Relaxed surfaces of Zr3O (P6322)

Miller indices refer to the conventional cell with roughly a = 5.7 Å, c = 5.2 Å. A slab's termination, or an adsorbate's site, needn't be the most stable one. Unless it was free, the lattice is the bulk crystal's, which may come from another functional.

A (11-21) slab (16 O and 48 Zr atoms), relaxed in RPBE with the first 33 atoms held:
64
Lattice="7.7439 0 0 -2.9396 15.2062 0 0 0 25.0077" pbc="T T F"
O 3.53 11.935 6.538
O 4.752 0.281 7.323
O 3.303 7.905 7.325
Zr 2.108 13.237 7.3
Zr 1.395 3.094 7.383
Zr 3.507 5.644 7.444
Zr 5.565 8.164 7.45
Zr -0.069 10.728 7.443
Zr 6.995 0.582 7.486
Zr 3.131 10.179 7.613
Zr 5.113 12.715 7.722
Zr 2.54 0.177 7.796
Zr 4.526 2.601 7.824
Zr 6.62 5.174 7.766
Zr 1.073 7.748 7.809
O 0.89 1.374 8.771
O -0.562 8.98 8.766
Zr 4.943 0.143 9.779
Zr 7.072 2.723 9.779
Zr 1.382 5.25 9.825
Zr 3.473 7.746 9.779
Zr 5.602 10.326 9.779
Zr -0.088 12.853 9.825
O -0.89 4.995 10.003
O -2.36 12.598 10.003
Zr 2.452 2.198 10.227
Zr 4.582 4.778 10.227
Zr -1.071 7.274 10.181
Zr 0.982 9.801 10.227
Zr 3.112 12.381 10.227
Zr -2.541 14.877 10.181
O 2.982 6.06 11.254
O 1.512 13.663 11.254
Zr 4.941 2.315 12.335
Zr -0.728 4.828 12.291
Zr 1.458 7.39 12.289
Zr 3.466 9.92 12.332
Zr -2.182 12.398 12.282
Zr -0.042 14.988 12.271
O 2.673 2.032 12.508
O 1.209 9.657 12.544
Zr 0.405 1.834 12.734
Zr 2.483 4.313 12.722
Zr 1.017 11.952 12.726
Zr 3.068 14.453 12.735
Zr 4.538 6.833 12.751
Zr -1.042 9.422 12.799
O 6.523 3.125 13.746
O 5.053 10.721 13.743
Zr 5.001 4.469 14.726
Zr 3.565 12.132 14.722
Zr -2.181 14.52 14.695
Zr 2.91 1.85 14.752
Zr 1.368 9.396 14.818
Zr -0.754 6.971 14.904
Zr 4.528 8.963 15.01
Zr 6.079 1.38 15.082
Zr 0.401 3.903 15.087
Zr -1.105 11.571 15.13
Zr 1.016 14.107 15.065
Zr 2.437 6.544 15.227
O 4.703 6.688 15.195
O 3.277 14.333 15.195
O 0.88 7.69 15.991

A (11-21) slab with H added as an adsorbate (1 H, 16 O and 48 Zr atoms), relaxed in RPBE with the first 33 atoms held:
65
Lattice="7.7439 0 0 -2.9396 15.2062 0 0 0 25.0077" pbc="T T F"
O 3.53 11.935 6.538
O 4.752 0.281 7.323
O 3.303 7.905 7.325
Zr 2.108 13.237 7.3
Zr 1.395 3.094 7.383
Zr 3.507 5.644 7.444
Zr 5.565 8.164 7.45
Zr -0.069 10.728 7.443
Zr 6.995 0.582 7.486
Zr 3.131 10.179 7.613
Zr 5.113 12.715 7.722
Zr 2.54 0.177 7.796
Zr 4.526 2.601 7.824
Zr 6.62 5.174 7.766
Zr 1.073 7.748 7.809
O 0.89 1.374 8.771
O -0.562 8.98 8.766
Zr 4.943 0.143 9.779
Zr 7.072 2.723 9.779
Zr 1.382 5.25 9.825
Zr 3.473 7.746 9.779
Zr 5.602 10.326 9.779
Zr -0.088 12.853 9.825
O -0.89 4.995 10.003
O -2.36 12.598 10.003
Zr 2.452 2.198 10.227
Zr 4.582 4.778 10.227
Zr -1.071 7.274 10.181
Zr 0.982 9.801 10.227
Zr 3.112 12.381 10.227
Zr -2.541 14.877 10.181
O 2.982 6.06 11.254
O 1.512 13.663 11.254
Zr 4.948 2.318 12.327
Zr -0.722 4.828 12.291
Zr 1.462 7.389 12.292
Zr 3.463 9.92 12.332
Zr -2.185 12.403 12.284
Zr -0.039 14.983 12.28
O 2.679 2.028 12.503
O 1.208 9.655 12.543
Zr 0.415 1.835 12.732
Zr 2.487 4.312 12.723
Zr 1.007 11.945 12.724
Zr 3.055 14.452 12.735
Zr 4.542 6.824 12.753
Zr -1.044 9.407 12.789
O 6.533 3.12 13.74
O 5.061 10.707 13.751
Zr 2.94 1.855 14.744
Zr 5.01 4.459 14.728
Zr 3.556 12.134 14.709
Zr -2.167 14.547 14.7
Zr 1.359 9.397 14.821
Zr -0.754 6.967 14.901
Zr 4.519 8.954 15.011
Zr 6.098 1.382 15.084
Zr 0.413 3.894 15.088
Zr -1.109 11.558 15.12
Zr 1.017 14.079 15.098
Zr 2.44 6.534 15.23
O 4.707 6.681 15.199
O 3.25 14.334 15.181
O 0.883 7.685 15.985
H -0.78 13.45 16.024

A (11-21) slab with H added as an adsorbate (1 H, 16 O and 48 Zr atoms), relaxed in RPBE with the first 33 atoms held:
65
Lattice="7.7439 0 0 -2.9396 15.2062 0 0 0 25.0077" pbc="T T F"
O 0.881 7.707 6.537
Zr 2.441 6.565 7.302
O 4.709 6.7 7.333
O 3.27 14.336 7.318
Zr 6.07 1.387 7.43
Zr 0.405 3.919 7.43
Zr -1.101 11.574 7.4
Zr 4.543 8.976 7.506
Zr 1.012 14.108 7.454
Zr -0.75 6.981 7.625
Zr 1.359 9.409 7.722
Zr 2.906 1.868 7.763
Zr 5 4.484 7.804
Zr 3.556 12.134 7.799
Zr -2.189 14.53 7.808
O 6.523 3.127 8.763
O 5.049 10.732 8.775
Zr 0.399 1.84 9.779
Zr 2.49 4.335 9.825
Zr 4.544 6.862 9.779
Zr -1.071 9.443 9.779
Zr 1.021 11.938 9.825
Zr 3.074 14.465 9.779
O 2.671 2.056 10.003
O 1.201 9.659 10.003
Zr 4.943 2.312 10.181
Zr -0.71 4.807 10.227
Zr 1.42 7.388 10.227
Zr 3.473 9.915 10.181
Zr -2.18 12.41 10.227
Zr -0.05 14.991 10.227
O 2.982 6.06 11.254
O 1.512 13.663 11.254
Zr 2.448 2.198 12.28
Zr 4.57 4.792 12.279
Zr -1.072 7.281 12.337
Zr 1.003 9.79 12.296
Zr 3.111 12.423 12.289
Zr -2.521 14.867 12.321
O -0.912 5 12.503
O -2.369 12.601 12.538
Zr 4.891 0.13 12.742
Zr 7.053 2.744 12.728
Zr 1.378 5.249 12.727
Zr 3.471 7.731 12.747
Zr -0.096 12.827 12.715
Zr 5.571 10.337 12.791
O 0.858 1.385 13.744
O -0.565 8.981 13.75
Zr 2.526 0.179 14.722
Zr 4.531 2.636 14.688
Zr 6.606 5.194 14.742
Zr 1.063 7.745 14.717
Zr 5.101 12.718 14.812
Zr 3.131 10.165 14.912
Zr 6.96 0.57 15.012
Zr 1.357 3.09 15.128
Zr 3.471 5.636 15.113
Zr 5.573 8.157 15.088
Zr -0.081 10.715 15.09
O 4.729 0.269 15.195
O 3.31 7.879 15.189
Zr 2.08 13.224 15.223
H 3.178 3.746 16.014
O 3.515 11.931 15.979

A (11-21) slab with H added as an adsorbate (1 H, 16 O and 48 Zr atoms), relaxed in RPBE with the first 33 atoms held:
65
Lattice="7.7439 0 0 -2.9396 15.2062 0 0 0 25.0077" pbc="T T F"
O 0.881 7.707 6.537
Zr 2.441 6.565 7.302
O 4.709 6.7 7.333
O 3.27 14.336 7.318
Zr 6.07 1.387 7.43
Zr 0.405 3.919 7.43
Zr -1.101 11.574 7.4
Zr 4.543 8.976 7.506
Zr 1.012 14.108 7.454
Zr -0.75 6.981 7.625
Zr 1.359 9.409 7.722
Zr 2.906 1.868 7.763
Zr 5 4.484 7.804
Zr 3.556 12.134 7.799
Zr -2.189 14.53 7.808
O 6.523 3.127 8.763
O 5.049 10.732 8.775
Zr 0.399 1.84 9.779
Zr 2.49 4.335 9.825
Zr 4.544 6.862 9.779
Zr -1.071 9.443 9.779
Zr 1.021 11.938 9.825
Zr 3.074 14.465 9.779
O 2.671 2.056 10.003
O 1.201 9.659 10.003
Zr 4.943 2.312 10.181
Zr -0.71 4.807 10.227
Zr 1.42 7.388 10.227
Zr 3.473 9.915 10.181
Zr -2.18 12.41 10.227
Zr -0.05 14.991 10.227
O 2.982 6.06 11.254
O 1.512 13.663 11.254
Zr 2.441 2.198 12.275
Zr 4.578 4.789 12.261
Zr -1.077 7.285 12.334
Zr 0.997 9.772 12.302
Zr 3.109 12.415 12.293
Zr -2.526 14.868 12.315
O -0.915 4.997 12.522
O -2.367 12.602 12.538
Zr 4.908 0.138 12.74
Zr 7.066 2.745 12.736
Zr 1.382 5.275 12.721
Zr 3.472 7.737 12.742
Zr -0.094 12.832 12.715
Zr 5.579 10.335 12.799
O 0.877 1.378 13.729
O -0.564 8.972 13.788
Zr 2.52 0.189 14.721
Zr 4.504 2.595 14.678
Zr 6.621 5.249 14.753
Zr 1.058 7.74 14.783
Zr 5.097 12.733 14.814
Zr 3.116 10.199 14.915
Zr 6.982 0.582 15.007
Zr 1.377 3.097 15.13
Zr 3.484 5.641 15.053
Zr 5.549 8.126 15.099
Zr -0.07 10.747 15.076
O 4.736 0.292 15.192
O 3.295 7.921 15.18
Zr 2.086 13.248 15.228
H -0.589 7.006 15.887
O 3.523 11.957 15.99

A (11-21) slab with S added as an adsorbate (16 O, 1 S and 48 Zr atoms), relaxed in RPBE with the first 33 atoms held:
65
Lattice="7.7439 0 0 -2.9396 15.2062 0 0 0 25.0077" pbc="T T F"
O 3.53 11.935 6.538
O 4.752 0.281 7.323
O 3.303 7.905 7.325
Zr 2.108 13.237 7.3
Zr 1.395 3.094 7.383
Zr 3.507 5.644 7.444
Zr 5.565 8.164 7.45
Zr -0.069 10.728 7.443
Zr 6.995 0.582 7.486
Zr 3.131 10.179 7.613
Zr 5.113 12.715 7.722
Zr 2.54 0.177 7.796
Zr 4.526 2.601 7.824
Zr 6.62 5.174 7.766
Zr 1.073 7.748 7.809
O 0.89 1.374 8.771
O -0.562 8.98 8.766
Zr 4.943 0.143 9.779
Zr 7.072 2.723 9.779
Zr 1.382 5.25 9.825
Zr 3.473 7.746 9.779
Zr 5.602 10.326 9.779
Zr -0.088 12.853 9.825
O -0.89 4.995 10.003
O -2.36 12.598 10.003
Zr 2.452 2.198 10.227
Zr 4.582 4.778 10.227
Zr -1.071 7.274 10.181
Zr 0.982 9.801 10.227
Zr 3.112 12.381 10.227
Zr -2.541 14.877 10.181
O 2.982 6.06 11.254
O 1.512 13.663 11.254
Zr 4.946 2.319 12.336
Zr -0.737 4.828 12.293
Zr 1.446 7.391 12.274
Zr 3.469 9.915 12.325
Zr -2.179 12.395 12.28
Zr -0.038 14.983 12.271
O 2.682 2.029 12.515
O 1.216 9.661 12.535
Zr 0.409 1.831 12.75
Zr 2.486 4.302 12.676
Zr 1.016 11.949 12.718
Zr 3.07 14.448 12.737
Zr 4.52 6.832 12.771
Zr -1.038 9.421 12.793
O 5.058 10.716 13.735
O 6.519 3.134 13.751
Zr 3.575 12.129 14.719
Zr -2.16 14.512 14.69
Zr 2.93 1.849 14.763
Zr 4.995 4.446 14.796
Zr 1.386 9.401 14.807
Zr -0.752 6.966 14.869
Zr 4.539 8.983 15.024
Zr 6.072 1.354 15.065
Zr 0.382 3.886 15.127
Zr -1.097 11.555 15.122
Zr 1.021 14.077 15.072
O 4.742 6.742 15.184
O 3.286 14.32 15.193
Zr 2.48 6.514 15.298
O 0.889 7.687 15.952
S 2.761 4.084 16.264

A (11-21) slab with S added as an adsorbate (16 O, 1 S and 48 Zr atoms), relaxed in RPBE with the first 33 atoms held:
65
Lattice="7.7439 0 0 -2.9396 15.2062 0 0 0 25.0077" pbc="T T F"
O 0.881 7.707 6.537
Zr 2.441 6.565 7.302
O 4.709 6.7 7.333
O 3.27 14.336 7.318
Zr 6.07 1.387 7.43
Zr 0.405 3.919 7.43
Zr -1.101 11.574 7.4
Zr 4.543 8.976 7.506
Zr 1.012 14.108 7.454
Zr -0.75 6.981 7.625
Zr 1.359 9.409 7.722
Zr 2.906 1.868 7.763
Zr 5 4.484 7.804
Zr 3.556 12.134 7.799
Zr -2.189 14.53 7.808
O 6.523 3.127 8.763
O 5.049 10.732 8.775
Zr 0.399 1.84 9.779
Zr 2.49 4.335 9.825
Zr 4.544 6.862 9.779
Zr -1.071 9.443 9.779
Zr 1.021 11.938 9.825
Zr 3.074 14.465 9.779
O 2.671 2.056 10.003
O 1.201 9.659 10.003
Zr 4.943 2.312 10.181
Zr -0.71 4.807 10.227
Zr 1.42 7.388 10.227
Zr 3.473 9.915 10.181
Zr -2.18 12.41 10.227
Zr -0.05 14.991 10.227
O 2.982 6.06 11.254
O 1.512 13.663 11.254
Zr 2.463 2.181 12.284
Zr 4.585 4.791 12.264
Zr -1.076 7.279 12.348
Zr 0.992 9.785 12.294
Zr 3.104 12.366 12.279
Zr -2.557 14.866 12.388
O -0.902 5.007 12.504
O -2.39 12.577 12.537
Zr 4.965 0.141 12.716
Zr 7.106 2.752 12.746
Zr 1.386 5.269 12.715
Zr 3.462 7.751 12.736
Zr -0.084 12.867 12.748
Zr 5.621 10.333 12.751
O 0.917 1.381 13.801
O -0.586 8.994 13.773
Zr 4.559 2.645 14.682
Zr 1.055 7.748 14.707
Zr 2.565 0.195 14.812
Zr 6.599 5.164 14.75
Zr 3.014 10.172 14.849
Zr 5.187 12.837 14.783
Zr 1.413 3.187 15.084
Zr 3.521 5.67 15.07
Zr 5.549 8.187 15.089
Zr 2.034 13.29 15.06
O 4.817 0.385 15.151
Zr 7.061 0.623 15.215
O 3.31 7.94 15.204
Zr -0.028 10.706 15.157
O 1.719 11.465 15.99
S -1.962 14.519 16.661

A (11-21) slab (16 O and 48 Zr atoms), relaxed in RPBE with the first 33 atoms held:
64
Lattice="7.7439 0 0 -2.9396 15.2062 0 0 0 25.0077" pbc="T T F"
O 0.881 7.707 6.537
Zr 2.441 6.565 7.302
O 4.709 6.7 7.333
O 3.27 14.336 7.318
Zr 6.07 1.387 7.43
Zr 0.405 3.919 7.43
Zr -1.101 11.574 7.4
Zr 4.543 8.976 7.506
Zr 1.012 14.108 7.454
Zr -0.75 6.981 7.625
Zr 1.359 9.409 7.722
Zr 2.906 1.868 7.763
Zr 5 4.484 7.804
Zr 3.556 12.134 7.799
Zr -2.189 14.53 7.808
O 6.523 3.127 8.763
O 5.049 10.732 8.775
Zr 0.399 1.84 9.779
Zr 2.49 4.335 9.825
Zr 4.544 6.862 9.779
Zr -1.071 9.443 9.779
Zr 1.021 11.938 9.825
Zr 3.074 14.465 9.779
O 2.671 2.056 10.003
O 1.201 9.659 10.003
Zr 4.943 2.312 10.181
Zr -0.71 4.807 10.227
Zr 1.42 7.388 10.227
Zr 3.473 9.915 10.181
Zr -2.18 12.41 10.227
Zr -0.05 14.991 10.227
O 2.982 6.06 11.254
O 1.512 13.663 11.254
Zr 2.457 2.195 12.276
Zr 4.58 4.79 12.268
Zr 0.998 9.788 12.301
Zr 3.103 12.381 12.297
Zr -2.544 14.877 12.341
Zr -1.082 7.281 12.355
O -0.903 5.005 12.51
O -2.389 12.587 12.518
Zr 4.948 0.131 12.734
Zr 7.085 2.75 12.745
Zr 1.386 5.268 12.724
Zr 3.466 7.749 12.739
Zr -0.083 12.861 12.738
Zr 5.617 10.345 12.768
O 0.902 1.399 13.745
O -0.583 8.998 13.775
Zr 2.541 0.185 14.713
Zr 4.545 2.601 14.689
Zr 1.058 7.745 14.707
Zr 5.217 12.869 14.749
Zr 6.605 5.165 14.754
Zr 3.027 10.174 14.861
Zr 7.044 0.627 15.094
Zr 1.419 3.127 15.122
Zr 3.527 5.663 15.07
Zr 5.554 8.18 15.1
Zr 2.026 13.268 15.118
O 4.794 0.332 15.171
O 3.314 7.929 15.205
Zr -0.042 10.707 15.178
O 1.722 11.431 16.012

A (11-21) slab (16 O and 48 Zr atoms), relaxed in RPBE with the first 33 atoms held:
64
Lattice="7.7439 0 0 -2.9396 15.2062 0 0 0 25.0077" pbc="T T F"
O 3.53 11.935 6.538
O 4.752 0.281 7.323
O 3.303 7.905 7.325
Zr 2.108 13.237 7.3
Zr 1.395 3.094 7.383
Zr 3.507 5.644 7.444
Zr 5.565 8.164 7.45
Zr -0.069 10.728 7.443
Zr 6.995 0.582 7.486
Zr 3.131 10.179 7.613
Zr 5.113 12.715 7.722
Zr 2.54 0.177 7.796
Zr 4.526 2.601 7.824
Zr 6.62 5.174 7.766
Zr 1.073 7.748 7.809
O 0.89 1.374 8.771
O -0.562 8.98 8.766
Zr 4.943 0.143 9.779
Zr 7.072 2.723 9.779
Zr 1.382 5.25 9.825
Zr 3.473 7.746 9.779
Zr 5.602 10.326 9.779
Zr -0.088 12.853 9.825
O -0.89 4.995 10.003
O -2.36 12.598 10.003
Zr 2.452 2.198 10.227
Zr 4.582 4.778 10.227
Zr -1.071 7.274 10.181
Zr 0.982 9.801 10.227
Zr 3.112 12.381 10.227
Zr -2.541 14.877 10.181
O 2.982 6.06 11.254
O 1.512 13.663 11.254
Zr 4.944 2.303 12.336
Zr -0.721 4.825 12.291
Zr 1.427 7.384 12.29
Zr -2.189 12.41 12.282
Zr -0.042 14.986 12.277
Zr 3.481 9.909 12.357
O 2.675 2.038 12.511
O 1.203 9.636 12.518
Zr 0.414 1.844 12.748
Zr 2.497 4.332 12.732
Zr 4.538 6.861 12.74
Zr 1.041 11.955 12.729
Zr 3.073 14.461 12.732
Zr -1.047 9.475 12.765
O 6.545 3.115 13.758
O 5.072 10.74 13.761
Zr 5.009 4.497 14.685
Zr 3.564 12.113 14.737
Zr -2.182 14.537 14.71
Zr 2.885 1.844 14.75
Zr -0.728 6.887 14.839
Zr 1.495 9.552 14.754
Zr 6.059 1.375 15.083
Zr 2.496 6.494 15.116
Zr 4.609 9.025 15.11
Zr -1.076 11.584 15.132
Zr 1.022 14.113 15.071
Zr 0.378 3.97 15.163
O 4.766 6.759 15.175
O 3.278 14.336 15.208
O 0.75 5.839 15.997
